Relaxed crystal structures

Ho2SbTe (P-6m2), relaxed in r2SCAN+rVV10:
{"group": "P-6m2", "cell": {"a": 4.328, "c": 7.247}, "sites": [["Ho", "2g", 0, 0, 0.2429], ["Sb", "1c", "1/3", "2/3", 0], ["Te", "1f", "2/3", "1/3", 0.5]]}

In4Sb3Te (P-43m), relaxed in r2SCAN+rVV10:
{"group": "P-43m", "cell": {"a": 6.63}, "sites": [["In", "4e", 0.2559, 0.2559, 0.2559], ["Sb", "3c", 0, 0.5, 0.5], ["Te", "1a", 0, 0, 0]]}

Hg4SbTe3 (P-43m), relaxed in r2SCAN+rVV10:
{"group": "P-43m", "cell": {"a": 6.498}, "sites": [["Hg", "4e", 0.2429, 0.2429, 0.2429], ["Te", "3c", 0, 0.5, 0.5], ["Sb", "1a", 0, 0, 0]]}

Al5Sb3Te2 (P3m1), relaxed in r2SCAN+rVV10:
{"group": "P3m1", "cell": {"a": 4.276, "c": 18.969}, "sites": [["Te", "1b", "1/3", "2/3", 0], ["Al", "1a", 0, 0, 0.0634], ["Al", "1a", 0, 0, 0.198], ["Sb", "1c", "2/3", "1/3", 0.2487], ["Al", "1c", "2/3", "1/3", 0.3875], ["Sb", "1b", "1/3", "2/3", 0.4377], ["Al", "1b", "1/3", "2/3", 0.5765], ["Sb", "1a", 0, 0, 0.6266], ["Al", "1a", 0, 0, 0.7649], ["Te", "1c", "2/3", "1/3", 0.8245]]}

Hg5SbTe4 (R3m), no spin, relaxed in r2SCAN+rVV10:
{"group": "R3m", "cell": {"a": 4.582, "c": 56.777}, "sites": [["Sb", "3a", 0, 0, 0], ["Hg", "3a", 0, 0, 0.0482], ["Te", "3a", 0, 0, 0.4006], ["Hg", "3a", 0, 0, 0.4498], ["Te", "3a", 0, 0, 0.8006], ["Hg", "3a", 0, 0, 0.8502], ["Te", "3a", 0, 0, 0.2006], ["Hg", "3a", 0, 0, 0.2505], ["Te", "3a", 0, 0, 0.601], ["Hg", "3a", 0, 0, 0.6518]]}

Hg5SbTe4 (I-4m2), relaxed in r2SCAN+rVV10:
{"group": "I-4m2", "cell": {"a": 4.539, "c": 33.374}, "sites": [["Sb", "2a", 0, 0, 0], ["Hg", "4f", 0, 0.5, 0.0477], ["Te", "4e", 0, 0, 0.5997], ["Hg", "4f", 0, 0.5, 0.6496], ["Te", "4e", 0, 0, 0.2], ["Hg", "2c", 0, 0.5, 0.25]]}

Cd5SbTe4 (I-4m2), relaxed in r2SCAN+rVV10:
{"group": "I-4m2", "cell": {"a": 4.501, "c": 33.949}, "sites": [["Sb", "2a", 0, 0, 0], ["Cd", "4f", 0, 0.5, 0.0506], ["Te", "4e", 0, 0, 0.6011], ["Cd", "4f", 0, 0.5, 0.6508], ["Te", "4e", 0, 0, 0.2005], ["Cd", "2c", 0, 0.5, 0.25]]}

In3SbTe (I41md), no spin, relaxed in r2SCAN+rVV10:
{"group": "I4_1md", "cell": {"a": 4.742, "c": 32.317}, "sites": [["In", "4a", 0, 0, 0], ["In", "4a", 0, 0, 0.2065], ["Te", "4a", 0, 0, 0.4012], ["In", "4a", 0, 0, 0.5983], ["Sb", "4a", 0, 0, 0.8002]]}

In3SbTe2 (P-3m1), relaxed in r2SCAN+rVV10:
{"group": "P-3m1", "cell": {"a": 4.348, "c": 10.592}, "sites": [["Sb", "1a", 0, 0, 0], ["In", "2d", "1/3", "2/3", 0.1547], ["Te", "2d", "1/3", "2/3", 0.6691], ["In", "1b", 0, 0, 0.5]]}
